Relaxed surfaces of Zn2IrCo3S8 (R-3m)

Miller indices refer to the conventional cell with roughly a = 6.9 Å, c = 16.8 Å. A slab's termination, or an adsorbate's site, needn't be the most stable one. Unless it was free, the lattice is the bulk crystal's, which may come from another functional.

A (10-11) slab (12 Co, 4 Ir, 32 S and 8 Zn atoms), relaxed in r2SCAN:
56
Lattice="6.899 0 0 -0.178 11.8448 0 0 0 25.4634" pbc="T T F"
Co 1.572 10.804 7.485
Zn 5.246 0.978 8.336
S 5.12 3.13 8.592
S 3.672 5.792 8.618
S 6.636 5.885 8.588
Zn 1.731 6.726 8.639
S 3.093 11.748 8.624
S 1.799 2.89 8.721
S 1.557 9.041 8.656
S 0.073 11.679 8.697
S 5.157 8.822 8.772
Ir 0.004 3.919 9.89
Co 3.451 3.904 9.92
Co 1.781 0.985 9.96
Co 5.15 6.887 9.956
Co -0.105 9.806 9.997
Ir 3.373 9.82 9.966
S 5.13 4.917 11.093
S 0.269 2.025 11.243
S 3.282 2.07 11.234
S 1.781 4.673 11.24
S 1.589 10.847 11.165
S 3.647 7.917 11.305
S 6.642 7.961 11.287
S 5.138 10.56 11.306
Zn 5.217 0.961 11.997
Zn 1.688 6.873 12.061
Co 1.765 2.926 12.701
Co 5.134 8.818 12.762
Zn 5.211 4.871 13.402
Zn 1.682 10.783 13.467
S 1.761 1.184 14.157
S 0.257 3.783 14.176
S 3.252 3.827 14.158
S 5.118 7.071 14.223
S 3.617 9.674 14.23
S 6.63 9.719 14.22
S 5.31 0.897 14.298
S 1.769 6.826 14.371
Co 0.105 1.938 15.467
Ir 3.526 1.924 15.497
Co 1.749 4.857 15.507
Co 3.448 7.839 15.543
Co 5.118 10.759 15.503
Ir -0.004 7.825 15.573
S 1.742 2.922 16.691
S 5.1 8.854 16.742
S 6.826 0.065 16.767
S 5.342 2.703 16.808
Zn 5.168 5.018 16.824
S 3.227 5.952 16.846
S 3.628 11.841 16.839
S 0.263 5.858 16.875
S 1.779 8.613 16.871
Zn 1.653 10.766 17.127
Co 5.327 0.94 17.978

A (10-11) slab (6 Co, 2 Ir, 16 S and 4 Zn atoms), relaxed in r2SCAN with the first 11 atoms held:
28
Lattice="6.8094 0 0 -3.4047 6.0003 0 0 0 24.7609" pbc="T T F"
S 0 2.022 11.105
S 3.405 1.849 11.257
S -1.529 5.247 11.289
S 1.529 5.247 11.289
Zn 3.405 4.077 12.029
Co 3.405 0.102 12.732
Zn 0 2.128 13.434
S 1.876 0.958 14.174
S 4.934 0.958 14.174
S 0 4.356 14.207
S 3.405 4.183 14.358
Co 0 1.99 7.447
Zn 3.405 4.078 8.275
S -1.547 2.895 8.598
S 1.547 2.895 8.598
S 0 0.263 8.672
S 3.405 0.133 8.752
Ir 0 4.09 9.936
Co 1.73 1.058 9.958
Co 5.079 1.058 9.958
Co -1.68 5.118 15.512
Co 1.68 5.118 15.512
Ir 3.405 2.15 15.565
S 3.405 0.069 16.725
Zn 0 2.012 16.781
S -1.809 3.289 16.804
S 1.809 3.289 16.804
S 3.405 5.836 16.85

A (01-12) slab (9 Co, 3 Ir, 24 S and 6 Zn atoms), relaxed in r2SCAN with the first 14 atoms held:
42
Lattice="6.8094 0 0 0 6.899 0 0 0 27.7959" pbc="T T F"
S 1.529 5.297 12.006
S 5.28 5.297 12.006
Ir 0 0.178 12.166
Co 0 3.627 12.166
S 1.529 1.958 12.326
S 5.28 1.958 12.326
Zn 3.405 5.39 13.388
S 0 3.466 14.446
S 0 0.449 14.502
Co 1.702 1.947 14.589
Co 5.107 1.947 14.589
S 3.405 0.428 14.732
S 3.405 3.446 14.676
Zn 0 5.404 15.79
S 1.924 1.751 7.197
S 4.885 1.751 7.197
Co 3.405 0.099 7.547
Ir 3.405 3.541 7.463
S 1.876 5.341 7.471
S 4.934 5.341 7.471
Zn 0 1.846 8.447
S 3.405 3.84 9.655
S 3.405 6.794 9.66
Co 1.719 5.309 9.756
Co 5.091 5.309 9.756
S 0 6.806 9.825
S 0 3.778 9.879
Zn 3.405 1.864 10.927
S 1.868 1.938 16.874
S 4.941 1.938 16.874
Co 3.405 0.25 16.984
Ir 3.405 3.745 17.005
S 1.883 5.499 17.105
S 4.926 5.499 17.105
Zn 0 2.016 18.308
Co 1.615 5.497 19.277
Co 5.195 5.497 19.277
S 3.405 6.868 19.314
S 0 4.015 19.542
S 3.405 4.126 19.481
S 0 0.056 19.583
Zn 3.405 2.037 19.693

A (11-20) slab (12 Co, 4 Ir, 32 S and 8 Zn atoms), relaxed in r2SCAN with the first 28 atoms held:
56
Lattice="6.899 0 0 0.178 9.6919 0 0 0 26.4098" pbc="T T F"
S 1.759 4.686 10.565
S 5.318 5.006 10.565
Co 1.769 2.423 10.738
Co 5.308 7.269 10.738
S 1.78 0.16 10.911
S 5.297 9.532 10.911
Ir 0 0 12.44
Co 3.449 0 12.44
S 0.271 2.336 12.44
S 3.288 2.28 12.44
Zn 5.226 3.624 12.44
Zn 1.851 6.068 12.44
S 3.789 7.412 12.44
S 6.806 7.356 12.44
S 1.78 0.16 13.969
S 5.297 9.532 13.969
Co 1.769 2.423 14.143
Co 5.308 7.269 14.143
S 1.759 4.686 14.316
S 5.318 5.006 14.316
Zn 5.212 1.222 15.845
S 3.268 2.51 15.845
S 0.25 2.566 15.845
Co 0.089 4.846 15.845
Ir 3.538 4.846 15.845
S 6.827 7.126 15.845
S 3.809 7.182 15.845
Zn 1.865 8.47 15.845
S 1.09 0.207 7.17
S 5.987 9.484 7.17
S 1.729 4.551 7.459
S 5.348 5.141 7.459
Co 1.531 2.358 7.61
Co 5.546 7.334 7.61
Zn 5.176 1.136 8.973
S 3.239 2.492 8.985
Ir 3.538 4.846 9.002
S 3.838 7.2 8.985
Zn 1.901 8.556 8.973
Co 0.089 4.846 9.064
S 0.127 2.622 9.164
S 6.95 7.07 9.164
S 1.756 4.677 17.372
S 5.321 5.015 17.372
Co 1.771 2.4 17.576
Co 5.306 7.292 17.576
S 1.755 0.201 17.741
S 5.322 9.491 17.741
Zn 5.227 3.191 18.71
Zn 1.85 6.501 18.71
Co 3.449 0 18.967
Ir 0 0 19.078
S 3.327 2.181 19.239
S 3.75 7.511 19.239
S 0.269 2.295 19.296
S 6.808 7.397 19.296

A (02-21) slab (12 Co, 4 Ir, 32 S and 8 Zn atoms), relaxed in r2SCAN with the first 22 atoms held:
56
Lattice="6.8094 0 0 -3.4047 11.5076 0 0 0 25.9409" pbc="T T F"
Co 1.702 2.625 10.913
Co 5.107 2.625 10.913
Co 3.405 8.379 10.913
Zn 0 10.492 11.28
S 0 1.229 11.466
S 3.405 1.308 11.683
S -1.876 6.932 11.762
S 1.876 6.932 11.762
Ir 3.405 5.25 12.366
S 1.876 3.568 12.97
S 4.934 3.568 12.97
S 3.405 9.193 13.05
S 0 9.271 13.266
Zn 0 0.009 13.452
Co 3.405 2.121 13.819
Co -1.702 7.875 13.819
Co 1.702 7.875 13.819
Zn 0 4.234 14.185
S 3.405 6.479 14.371
S 0 6.558 14.588
S 1.876 0.674 14.667
S 4.934 0.674 14.667
S 1.434 4.415 7.106
S -0.009 10.109 7.285
S 3.404 10.219 7.402
Zn 3.458 0.684 8.014
Co -1.693 8.903 8.139
Co 1.688 8.914 8.137
Co 0.197 3.124 8.183
Zn 2.831 5.343 8.529
S -0.005 7.493 8.49
S 3.379 7.556 8.748
S 5.309 1.713 8.809
S 1.555 1.624 8.889
Ir -3.39 11.471 9.476
S -1.899 9.814 10.08
S 1.892 9.825 10.078
S -0.001 3.953 10.181
S 3.391 4.028 10.355
Zn -0.012 6.379 10.468
Ir -0.013 10.522 15.287
S 3.423 2.979 15.95
S -1.538 8.831 15.869
S 1.484 8.781 15.933
S 0.092 3.023 16.115
Zn 3.256 5.36 16.501
Co 1.745 1.605 16.604
Co 5.155 1.683 16.714
Co -0.107 7.244 16.66
Zn 3.369 9.832 16.693
S 3.439 0.292 17.327
S 0.08 0.392 17.482
Ir -0.549 4.598 17.687
S 1.319 5.936 17.735
S -1.811 6.42 17.85
S 5.283 2.872 18.575

A (10-14) slab (9 Co, 3 Ir, 24 S and 6 Zn atoms), relaxed in r2SCAN with the first 14 atoms held:
42
Lattice="6.8094 0 0 0 9.6935 0 0 0 23.2222" pbc="T T F"
S 3.405 7.377 10.633
S 0 7.606 10.609
Ir 0 0.253 10.837
Co 3.405 5.1 10.837
S 3.405 2.823 11.04
S 0 2.594 11.064
S 1.876 4.971 12.509
S 4.934 4.971 12.509
Zn 3.405 8.756 12.546
S 1.529 0.446 12.613
S 5.28 0.446 12.613
Co 1.702 2.708 12.561
Co 5.107 2.708 12.561
Zn 0 6.354 12.576
S 3.405 2.81 7.107
S 0 2.289 7.191
Ir 3.405 5 7.547
Co 0 0.215 7.647
S 3.405 7.365 7.571
S 0 7.683 7.573
Zn 3.405 1.584 9.005
Zn 0 3.679 8.966
S 1.567 0.04 9.099
S 5.242 0.04 9.099
Co 1.711 7.496 9.12
Co 5.099 7.496 9.12
S 1.867 5.248 9.158
S 4.943 5.248 9.158
S 3.405 2.836 14.044
S 0 2.584 14.066
Co 0 0.283 14.325
Ir 3.405 5.204 14.318
S 0 7.772 14.447
S 3.405 7.488 14.516
Zn 3.405 1.061 15.436
Zn 0 4.364 15.457
Co 1.666 7.617 15.736
Co 5.143 7.617 15.736
S 1.511 0.086 16.029
S 5.299 0.086 16.029
S 1.831 5.447 16.086
S 4.978 5.447 16.086

A (11-23) slab (12 Co, 4 Ir, 32 S and 8 Zn atoms), relaxed in r2SCAN with the first 20 atoms held:
56
Lattice="6.899 0 0 3.3605 11.3054 0 0 0 26.7951" pbc="T T F"
Zn 5.034 0.554 11.234
S 1.602 2.704 11.39
S 4.941 2.842 11.679
S 3.453 8.306 11.687
S 6.471 8.33 11.737
Co 4.952 6.731 12.338
S 3.433 5.132 12.939
S 6.45 5.156 12.99
S 4.962 10.62 12.998
S 8.302 10.758 13.287
Zn 1.509 1.602 13.442
Co 4.952 3.655 13.798
Ir 3.183 9.308 13.798
Co 6.632 9.308 13.798
Zn 8.394 5.708 14.153
S 4.962 7.858 14.308
S 3.453 2.154 14.606
S 8.302 7.995 14.598
S 6.471 2.178 14.656
Co 4.952 0.579 15.257
S 5.137 0.13 7.2
S 1.604 0.334 7.474
Ir 6.723 10.19 8.032
Co 3.282 10.313 8.135
Zn 5.045 2.084 8.297
S 8.622 8.704 8.473
S 6.991 3.06 8.742
S 4.863 8.893 8.765
S 3.161 3.095 8.87
Zn 3.463 6.911 8.949
Co 1.608 1.523 9.45
S 6.445 11.223 10.02
S 1.686 5.544 10.126
S 3.467 11.272 10.061
S 4.882 5.589 10.351
Zn 8.348 7.788 10.615
Ir 6.735 4.14 10.809
Co 3.276 4.128 10.917
Co 4.945 9.801 10.883
S 4.972 4.475 15.913
S 6.835 10.261 15.865
S 9.77 10.284 15.942
S 1.398 4.591 16.164
Zn 4.872 6.809 16.43
Co 8.296 8.698 16.629
Ir 3.201 3.188 16.723
Co 6.621 3.171 16.689
Zn 4.872 10.89 16.672
S 4.981 1.699 17.255
S 1.416 1.705 17.406
S 2.876 7.345 17.536
S 6.839 7.355 17.562
Co 8.289 5.72 18.005
Co 1.423 3.393 18.551
S 6.585 4.406 18.768
S 3.134 4.474 18.8

A (01-15) slab (24 Co, 8 Ir, 64 S and 16 Zn atoms), relaxed in r2SCAN:
112
Lattice="11.8462 0 0 -3.9142 13.0442 0 0 0 26.106" pbc="T T F"
S 5.425 3.203 7.634
S 3.421 9.708 7.622
S -0.603 3.404 7.84
S 4.104 6.092 7.792
S -2.403 9.977 7.888
S 0.271 0.059 8.129
S -1.674 6.682 8.133
S 1.743 12.307 8.131
Co 3.726 4.162 8.543
Zn 7.438 9.336 8.629
Co 0.992 2.11 8.748
Zn 9.328 2.718 8.694
Ir 6.046 5.248 8.694
Co 0.029 5.383 8.736
Co -0.808 8.662 8.691
Ir 3.855 11.619 8.73
Co -1.822 11.957 8.759
Zn 3.284 7.91 8.96
Zn 5.168 1.389 9.053
S 0.205 10.936 9.119
S 1.774 4.125 9.244
S 2.838 0.955 9.334
S 0.965 7.397 9.271
S 8.941 0.646 9.493
S 7.112 7.232 9.472
S 6.002 10.884 9.487
S 8.039 4.359 9.584
Co 9.086 6.295 10.12
Co 7.057 12.779 10.109
S 0.16 1.644 10.704
S -0.862 5.302 10.709
S -1.678 8.229 10.655
S -2.828 11.828 10.693
S 5.401 5.143 10.876
S 3.398 11.656 10.929
S 6.217 1.848 11.098
Zn 3.118 4.489 11.148
S 4.288 8.353 11.054
Zn 1.133 11.047 11.243
Ir 0.202 7.179 11.548
Co 8.058 0.608 11.604
Ir 2.095 0.673 11.592
Co 7.114 3.905 11.604
Co 6.147 7.141 11.553
Co 5.15 10.409 11.568
Zn -0.804 3.336 11.993
Zn -2.713 9.869 11.978
S 8.009 5.948 12.108
S 6.018 12.452 12.109
S 8.846 2.633 12.326
S 6.928 9.167 12.272
S 3.184 2.58 12.496
S 2.134 6.155 12.452
S 1.261 9.089 12.459
S 0.126 12.712 12.496
Co 3.216 8.056 13.033
Co 5.13 1.558 13.073
S 7.086 0.525 13.646
S 5.163 7.034 13.61
S 4.306 9.946 13.61
S 6.213 3.459 13.654
S 1.419 0.447 13.834
S -0.499 6.981 13.78
S 0.337 3.666 13.998
S -1.585 10.206 13.997
Zn 9.151 6.278 14.113
Zn 7.145 12.789 14.128
Co 1.233 5.709 14.502
Ir 6.252 8.941 14.514
Co 0.289 9.006 14.502
Co -0.718 12.249 14.538
Ir 8.145 2.435 14.558
Co 2.199 2.473 14.553
Zn 3.299 11.611 14.863
Zn 5.229 5.125 14.958
S 2.129 7.766 15.008
S 4.058 1.261 15.052
S 2.946 4.471 15.23
S 1.035 11.002 15.177
S 9.209 4.312 15.397
S 8.187 7.97 15.402
S 7.26 10.83 15.413
S 10.024 1.385 15.451
Co -0.739 3.319 15.986
Co -2.625 9.879 15.997
S 0.307 5.255 16.522
S 1.234 2.382 16.634
S -0.594 8.968 16.613
S -1.569 11.774 16.619
S 7.382 2.217 16.835
S 5.509 8.659 16.772
S 6.572 5.489 16.862
S 4.227 11.722 16.987
Zn 5.063 1.704 17.146
Zn 3.178 8.225 17.053
Co 6.255 10.701 17.347
Co 9.155 0.952 17.415
Co 8.317 4.231 17.37
Ir 2.301 4.366 17.412
Zn -0.981 6.896 17.412
Co 7.355 7.504 17.358
Ir 0.578 11.039 17.376
Zn 0.908 0.278 17.477
Co 4.621 5.452 17.563
S 10.021 2.932 17.973
S 8.075 9.555 17.977
S 2.69 10.351 17.975
S 6.835 12.681 18.218
S 4.243 3.522 18.314
S 8.95 6.21 18.266
S 2.921 6.411 18.472
S 1.011 12.95 18.484

A (10-10) slab (18 Co, 6 Ir, 48 S and 12 Zn atoms), relaxed in r2SCAN with the first 34 atoms held:
84
Lattice="6.8094 0 0 0 17.0076 0 0 0 28.0799" pbc="T T F"
S 1.529 7.223 11.974
S 5.28 7.223 11.974
Co 1.702 2.835 12.074
Co 5.107 2.835 12.074
S 1.876 15.454 12.174
S 4.934 15.454 12.174
S 0 4.115 12.857
Ir 3.405 0 13.057
S 3.405 4.001 13.057
Zn 3.405 6.36 13.057
Co 0 8.504 13.057
Zn 3.405 10.648 13.057
S 3.405 13.006 13.057
S 0 12.892 13.257
S 1.876 1.554 13.94
S 4.934 1.554 13.94
Co 1.702 14.173 14.04
Co 5.107 14.173 14.04
S 1.529 9.785 14.14
S 5.28 9.785 14.14
S 3.405 15.454 14.823
Zn 0 0.69 15.023
Co 3.405 2.835 15.023
Zn 0 4.979 15.023
S 0 7.337 15.023
Ir 0 11.338 15.023
S 0 15.34 15.023
S 3.405 7.223 15.223
S 1.529 12.892 15.906
S 5.28 12.892 15.906
Co 1.702 8.504 16.006
Co 5.107 8.504 16.006
S 1.876 4.115 16.106
S 4.934 4.115 16.106
S 1.903 9.857 8.187
S 4.906 9.857 8.187
Zn 0 10.788 8.51
S 3.405 7.362 9.138
S 0 7.23 9.284
Ir 3.405 11.282 9.261
Zn 3.405 5.322 9.917
S 1.911 12.889 10.031
S 4.899 12.889 10.031
Co 1.707 8.518 10.118
Co 5.102 8.518 10.118
S 1.573 4.131 10.243
S 5.236 4.131 10.243
S 3.405 9.775 10.893
S 0 1.662 11.101
Ir 0 5.655 11.058
S 0 9.699 11.102
Zn 0 12.092 11.096
Co 3.405 14.067 11.181
S 3.405 1.546 11.259
Zn 0 16.558 11.619
S 0 9.78 16.82
S 3.405 9.725 16.896
S 3.405 1.665 16.983
Ir 3.405 5.654 17.014
Co 0 14.192 16.977
Zn 3.405 16.307 16.977
Zn 3.405 12.143 17.101
S 0 1.526 17.184
S 1.875 7.236 17.893
S 4.935 7.236 17.893
Co 1.732 2.821 17.956
Co 5.078 2.821 17.956
S 1.505 15.438 18.068
S 5.305 15.438 18.068
Zn 0 6.201 18.568
Co 3.405 8.534 18.65
S 3.405 4.098 18.792
S 0 3.984 18.926
Ir 0 16.958 18.946
S 0 13.015 18.958
S 3.405 12.864 19.237
S 1.586 1.508 19.832
S 5.224 1.508 19.832
Co 1.685 14.2 19.803
Co 5.124 14.2 19.803
Zn 3.405 0.299 20.524
Co 0 2.698 20.625
S 0 15.365 20.767
S 3.405 15.176 20.96
